Relaxed structures: Fm-3m Al(110) on Immm Ti3B4(001)

8 cells of Al(110) on 9 of Ti3B4(001), with [1-12] along [310]; the film is strained by +0.2% and −0.9% in the plane and +0.6% along its normal. The learned potential PET-MAD placed the film on the substrate, for up to three pairs of terminations. DFT then relaxed up to 6 Å on each side of the interface, with the rest of the substrate held and the rest of the film rigid, and the same atoms of each slab alone.

The strained slab of Fm-3m Al(110) alone (Al72), relaxed in r2SCAN+rVV10:
72
Lattice="9.1 3.254 0 0 9.7621 0 0 0 25.6" pbc="T T F"
Al 2.416 2.529 7.071
Al 0.141 4.156 7.071
Al 6.966 4.156 7.071
Al 4.691 5.783 7.071
Al 2.416 7.41 7.071
Al 0.141 9.037 7.071
Al 6.966 9.037 7.071
Al 4.691 10.664 7.071
Al 0.141 1.715 8.404
Al 4.691 3.342 8.404
Al 2.416 4.969 8.404
Al 0.141 6.596 8.404
Al 6.966 6.596 8.404
Al 4.691 8.223 8.404
Al 2.416 9.85 8.404
Al 6.966 11.477 8.404
Al 2.415 2.53 9.902
Al 0.14 4.157 9.902
Al 6.965 4.157 9.902
Al 4.69 5.784 9.902
Al 2.415 7.411 9.902
Al 0.14 9.038 9.902
Al 6.965 9.038 9.902
Al 4.69 10.665 9.902
Al 0.139 1.717 11.306
Al 4.689 3.344 11.306
Al 2.414 4.971 11.306
Al 0.139 6.598 11.306
Al 6.964 6.598 11.306
Al 4.689 8.225 11.306
Al 2.414 9.852 11.306
Al 6.964 11.479 11.306
Al 2.412 2.531 12.791
Al 0.137 4.159 12.791
Al 6.962 4.159 12.791
Al 4.687 5.785 12.791
Al 2.412 7.412 12.791
Al 0.137 9.04 12.791
Al 6.962 9.04 12.791
Al 4.687 10.667 12.791
Al 0.139 1.715 14.235
Al 4.689 3.342 14.235
Al 2.414 4.969 14.235
Al 0.139 6.596 14.235
Al 6.964 6.596 14.235
Al 4.689 8.223 14.235
Al 2.414 9.851 14.235
Al 6.964 11.477 14.235
Al 2.417 2.528 15.612
Al 0.142 4.155 15.612
Al 6.967 4.155 15.612
Al 4.692 5.782 15.612
Al 2.417 7.409 15.612
Al 0.142 9.036 15.612
Al 6.967 9.036 15.612
Al 4.692 10.663 15.612
Al 0.142 1.713 17.085
Al 4.692 3.34 17.085
Al 2.417 4.967 17.085
Al 0.142 6.594 17.085
Al 6.967 6.594 17.085
Al 4.692 8.221 17.085
Al 2.417 9.848 17.085
Al 6.967 11.475 17.085
Al 2.421 2.527 18.414
Al 0.146 4.154 18.414
Al 6.971 4.154 18.414
Al 4.696 5.781 18.414
Al 2.421 7.408 18.414
Al 0.146 9.035 18.414
Al 6.971 9.035 18.414
Al 4.696 10.662 18.414
